Relaxed surfaces of NaPt2Se3 (P-3m1)

Miller indices refer to the conventional cell with roughly a = 7.3 Å, c = 5.7 Å. A slab's termination, or an adsorbate's site, needn't be the most stable one. Unless it was free, the lattice is the bulk crystal's, which may come from another functional.

A (31-40) slab (24 Na, 48 Pt and 72 Se atoms), relaxed in r2SCAN+rVV10 with the first 52 atoms held:
144
Lattice="11.213 0 0 0 26.6943 0 0 0 25.4898" pbc="T T F"
Pt 0 1.027 10.967
Pt 5.607 1.027 10.967
Pt 0 14.374 10.967
Pt 5.607 14.374 10.967
Se 4.358 19.983 11.226
Se 9.965 19.983 11.226
Se 4.358 6.661 11.314
Se 9.965 6.661 11.314
Se 1.248 12.27 11.574
Se 6.855 12.27 11.574
Na 2.084 25.668 11.559
Na 7.691 25.668 11.559
Pt 0 4.62 11.856
Pt 5.607 4.62 11.856
Pt 0 17.967 11.856
Pt 5.607 17.967 11.856
Se 4.358 23.665 12.137
Se 9.965 23.665 12.137
Na 3.522 10.267 12.152
Na 9.129 10.267 12.152
Se 1.248 2.579 12.397
Se 6.855 2.579 12.397
Se 1.248 15.952 12.485
Se 6.855 15.952 12.485
Pt 0 8.214 12.745
Pt 5.607 8.214 12.745
Pt 0 21.561 12.745
Pt 5.607 21.561 12.745
Se 4.358 0.475 13.005
Se 9.965 0.475 13.005
Se 4.358 13.848 13.093
Se 9.965 13.848 13.093
Na 2.084 6.16 13.338
Na 7.691 6.16 13.338
Se 1.248 19.457 13.352
Se 6.855 19.457 13.352
Pt 0 11.807 13.634
Pt 5.607 11.807 13.634
Pt 0 25.154 13.634
Pt 5.607 25.154 13.634
Se 4.358 4.158 13.916
Se 9.965 4.158 13.916
Na 3.522 17.454 13.93
Na 9.129 17.454 13.93
Se 1.248 9.766 14.175
Se 6.855 9.766 14.175
Se 1.248 23.139 14.264
Se 6.855 23.139 14.264
Pt 0 2.053 14.523
Pt 5.607 2.053 14.523
Pt 0 15.401 14.523
Pt 5.607 15.401 14.523
Se 5.841 5.836 7.141
Se 10.526 5.601 7.47
Na 7.733 8.64 7.471
Se 9.974 18.915 7.719
Se 4.585 19.108 7.76
Se 6.169 22.81 7.778
Na 2.112 9.196 7.878
Se 1.252 23.978 7.898
Na 3.374 22.208 8.046
Pt 6.512 3.779 8.195
Se 4.941 9.318 8.152
Pt 0.768 12.842 8.185
Pt 0.434 3.641 8.267
Se 10.413 9.256 8.264
Pt 11.09 16.883 8.344
Pt 5.162 16.875 8.371
Na 9.047 22.609 8.401
Se 6.245 14.7 8.51
Pt 1.827 26.171 8.749
Se 1.324 15.016 8.828
Se 6.868 1.557 8.936
Pt 5.842 7.176 9.145
Pt 0.154 7.135 9.158
Se 4.615 12.898 9.168
Pt 11.09 20.413 9.213
Pt 5.561 20.836 9.236
Se 10.58 26.185 9.184
Se 1.696 1.841 9.311
Na 7.467 18.542 9.324
Se 10.009 12.78 9.392
Se 4.323 26.028 9.353
Na 2.157 18.481 9.529
Na 4.067 3.371 9.68
Na 9.265 3.074 9.923
Se 1.338 5.113 9.882
Pt 5.76 10.857 9.895
Pt 5.423 23.882 9.923
Se 7.054 5.217 9.987
Pt 0.063 10.755 10.011
Pt 11.187 23.943 9.987
Se 9.962 16.455 10.375
Se 4.277 16.435 10.503
Se 1.23 21.942 10.551
Se 1.3 8.762 10.733
Se 6.836 8.836 10.748
Se 6.939 22.146 10.74
Se 9.984 7.591 14.742
Se 9.881 20.976 14.749
Se 4.306 7.665 14.757
Se 4.376 21.179 14.939
Se 1.329 26.686 14.986
Se 6.858 26.666 15.115
Pt 5.544 5.673 15.478
Se 9.766 11.21 15.503
Pt 5.632 19.179 15.503
Pt 11.059 5.57 15.595
Se 4.268 11.314 15.608
Na 7.555 13.353 15.567
Pt 0.184 19.239 15.566
Na 1.54 13.056 15.81
Na 3.45 24.64 15.961
Se 6.811 3.647 16.098
Se 1.284 17.094 16.137
Se 3.911 14.587 16.179
Na 9.353 24.58 16.165
Se 0.991 3.529 16.322
Pt 5.452 9.292 16.332
Pt 10.977 9.252 16.345
Se 6.24 16.937 16.306
Pt 0.045 22.286 16.254
Pt 5.729 22.708 16.277
Se 9.951 14.87 16.554
Se 4.283 1.412 16.662
Pt 3.779 16.95 16.74
Se 10.575 1.728 16.979
Na 7.772 20.512 17.089
Pt 0.444 26.246 17.119
Pt 5.73 26.239 17.146
Se 6.406 7.171 17.225
Pt 5.173 12.786 17.223
Pt 4.838 3.586 17.305
Se 0.665 7.11 17.338
Pt 10.307 12.648 17.294
Na 2.233 20.914 17.443
Na 3.494 7.231 17.612
Se 4.355 19.143 17.592
Se 10.651 20.311 17.712
Se 1.022 24.013 17.73
Se 6.845 24.207 17.771
Na 9.087 7.787 18.019
Se 6.293 10.827 18.02
Se 10.979 10.591 18.349

A (11-20) slab (6 Na, 12 Pt and 18 Se atoms), relaxed in r2SCAN+rVV10:
36
Lattice="5.6065 0 0 0 12.8235 0 0 0 26.0171" pbc="T T F"
Se 0.181 5.56 6.904
Se 0.755 1.262 7.59
Pt 5.541 3.471 8
Na 2.74 4.61 8.348
Na 3.406 9.54 8.85
Se 0.656 10.503 8.964
Pt 0.104 5.952 9.242
Pt 5.353 12.777 9.362
Se 4.201 2.149 9.551
Se 1.166 7.393 10.906
Pt 5.413 9.435 11.021
Se 4.485 5.227 11.176
Se 4.117 11.522 11.205
Se 1.064 0.861 11.253
Pt 0.011 3.057 11.322
Na 3.452 2.019 13.009
Se 1.438 4.159 13.009
Pt 0.124 6.345 13.009
Se 4.398 8.439 13.009
Na 1.87 10.37 13.009
Pt 5.404 12.597 13.009
Pt 0.011 3.057 14.696
Se 1.064 0.861 14.764
Se 4.485 5.227 14.841
Se 4.117 11.522 14.812
Pt 5.413 9.435 14.996
Se 1.166 7.393 15.111
Se 4.201 2.149 16.466
Pt 5.353 12.777 16.656
Pt 0.104 5.952 16.775
Se 0.656 10.503 17.053
Na 3.406 9.54 17.167
Na 2.74 4.61 17.669
Pt 5.541 3.471 18.017
Se 0.755 1.262 18.428
Se 0.181 5.56 19.113

A (03-31) slab (12 Na, 24 Pt and 36 Se atoms), relaxed in r2SCAN+rVV10 with the first 32 atoms held:
72
Lattice="7.4037 0 0 3.7018 18.0002 0 0 0 28.6655" pbc="T T F"
Pt 0 0 11.799
Pt 3.702 0 11.799
Se 7.404 7.185 12.195
Se 1.897 4.462 12.329
Se 5.507 4.462 12.329
Na 3.702 7.948 12.542
Pt 5.553 11.619 12.798
Pt 9.255 11.619 12.798
Na 7.404 15.291 13.054
Se 1.897 0.776 13.267
Se 5.507 0.776 13.267
Se 3.702 16.054 13.401
Pt 3.702 5.239 13.796
Pt 7.404 5.239 13.796
Se 7.404 12.424 14.192
Se 5.507 9.701 14.326
Se 9.3 9.701 14.326
Na 3.702 13.186 14.539
Pt 5.553 16.858 14.795
Pt 9.255 16.858 14.795
Na 3.702 2.53 15.051
Se 1.897 6.015 15.264
Se 5.507 6.015 15.264
Se 7.404 3.292 15.398
Pt 3.702 10.478 15.793
Pt 7.404 10.478 15.793
Se 7.404 17.663 16.189
Se 5.507 14.94 16.323
Se 9.3 14.94 16.323
Na 7.404 0.425 16.536
Pt 1.851 4.097 16.792
Pt 5.553 4.097 16.792
Se 3.702 0.029 7.478
Na 7.403 15.065 7.94
Se 5.566 12.366 8.406
Se 9.242 12.366 8.406
Pt 1.87 0.842 8.768
Pt 5.534 0.843 8.768
Na 7.403 4.678 9.407
Se 3.702 5.728 9.427
Pt 3.702 12.918 9.9
Pt 7.404 12.987 9.883
Se 7.404 1.842 9.976
Na 3.702 2.688 10.293
Se 5.586 17.147 10.396
Se 9.221 17.148 10.396
Na 7.404 10.248 10.727
Pt 1.872 6.333 10.855
Pt 5.532 6.333 10.855
Se 3.702 10.917 11.378
Se 5.589 13.649 11.396
Se 9.219 13.649 11.396
Na 3.702 7.885 17.214
Se 5.523 11.319 17.203
Se 9.285 11.318 17.204
Se 7.403 8.588 17.593
Pt 3.702 15.677 17.817
Pt 7.404 15.751 17.775
Se 3.702 4.925 18.106
Se 1.809 2.138 18.296
Se 5.594 2.138 18.296
Na 7.404 5.748 18.843
Pt 5.541 9.609 18.809
Pt 9.265 9.608 18.81
Se 5.55 16.316 19.259
Se 9.257 16.311 19.261
Na 3.693 13.449 19.624
Pt 3.702 3.09 19.688
Pt 7.404 3.065 19.689
Se 3.701 10.457 20.073
Se 1.83 3.958 20.992
Se 5.573 3.957 20.992

A (03-31) slab (12 Na, 24 Pt and 36 Se atoms), relaxed in r2SCAN+rVV10 with the first 32 atoms held:
72
Lattice="7.4037 0 0 3.7018 18.0002 0 0 0 28.6655" pbc="T T F"
Pt 0 0 11.799
Pt 3.702 0 11.799
Se 7.404 7.185 12.195
Se 1.897 4.462 12.329
Se 5.507 4.462 12.329
Na 3.702 7.948 12.542
Pt 5.553 11.619 12.798
Pt 9.255 11.619 12.798
Na 7.404 15.291 13.054
Se 1.897 0.776 13.267
Se 5.507 0.776 13.267
Se 3.702 16.054 13.401
Pt 3.702 5.239 13.796
Pt 7.404 5.239 13.796
Se 7.404 12.424 14.192
Se 5.507 9.701 14.326
Se 9.3 9.701 14.326
Na 3.702 13.186 14.539
Pt 5.553 16.858 14.795
Pt 9.255 16.858 14.795
Na 3.702 2.53 15.051
Se 1.897 6.015 15.264
Se 5.507 6.015 15.264
Se 7.404 3.292 15.398
Pt 3.702 10.478 15.793
Pt 7.404 10.478 15.793
Se 7.404 17.663 16.189
Se 5.507 14.94 16.323
Se 9.3 14.94 16.323
Na 7.404 0.425 16.536
Pt 1.851 4.097 16.792
Pt 5.553 4.097 16.792
Se 3.678 0.038 7.474
Na 6.739 15.156 8.086
Se 5.561 12.332 8.39
Se 9.247 12.268 8.435
Pt 5.51 0.837 8.772
Pt 1.848 0.858 8.765
Na 7.405 4.681 9.398
Se 3.701 5.72 9.428
Pt 3.698 12.882 9.895
Pt 7.41 12.96 9.861
Se 7.378 1.847 9.976
Na 3.695 2.691 10.293
Se 9.223 17.142 10.398
Se 5.585 17.161 10.393
Na 7.43 10.228 10.74
Pt 1.872 6.333 10.854
Pt 5.532 6.332 10.854
Se 3.703 10.898 11.391
Se 5.594 13.644 11.378
Se 9.217 13.636 11.377
Na 3.687 7.88 17.206
Se 5.524 11.324 17.201
Se 9.283 11.306 17.207
Se 7.375 8.584 17.588
Pt 3.708 15.661 17.831
Pt 7.4 15.742 17.78
Se 3.702 4.926 18.105
Se 1.81 2.138 18.296
Se 5.596 2.138 18.296
Na 7.403 5.754 18.839
Pt 5.514 9.611 18.802
Pt 9.241 9.59 18.809
Se 5.555 16.317 19.249
Se 9.256 16.254 19.293
Na 3.039 13.366 19.522
Pt 3.703 3.091 19.688
Pt 7.405 3.071 19.688
Se 3.673 10.443 20.073
Se 1.833 3.969 20.987
Se 5.573 3.969 20.987

A (01-12) slab (8 Na, 16 Pt and 24 Se atoms), relaxed in r2SCAN+rVV10 with the first 24 atoms held:
48
Lattice="7.4037 0 0 0 13.9956 0 0 0 26.9428" pbc="T T F"
Se 3.702 5.614 11.295
Pt 0 8.121 11.561
Pt 3.702 8.121 11.561
Se 3.702 10.628 11.827
Se 1.897 2.749 12.547
Se 5.507 2.749 12.547
Na 0 10.914 12.614
Pt 1.851 5.183 12.845
Pt 5.553 5.183 12.845
Se 1.805 7.617 13.143
Se 5.599 7.617 13.143
Na 3.702 13.448 13.076
Se 0 13.735 13.863
Pt 0 2.246 14.129
Pt 3.702 2.246 14.129
Se 0 4.753 14.396
Se 1.805 10.87 15.115
Se 5.599 10.87 15.115
Na 3.702 5.039 15.183
Pt 1.851 13.304 15.414
Pt 5.553 13.304 15.414
Na 0 7.573 15.644
Se 1.897 1.743 15.712
Se 5.507 1.743 15.712
Se 1.85 1.034 7.996
Se 5.553 1.034 7.996
Na 3.702 11.744 8.069
Se 0 11.688 8.824
Pt 0 0.135 9.331
Pt 3.702 0.219 9.365
Na 3.702 2.935 9.896
Se 1.816 8.596 9.964
Se 5.587 8.596 9.964
Pt 1.829 11.048 10.293
Pt 5.575 11.048 10.293
Na 0 5.383 10.592
Se 1.885 13.442 10.82
Se 5.519 13.442 10.82
Pt 3.702 10.367 16.724
Pt 0 10.498 16.753
Se 3.702 7.781 16.922
Se 3.702 12.855 16.958
Na 0 13.282 17.659
Pt 1.484 7.676 18.028
Pt 5.919 7.676 18.028
Se 1.828 10.042 18.342
Se 5.576 10.042 18.342
Se 0 5.91 18.476
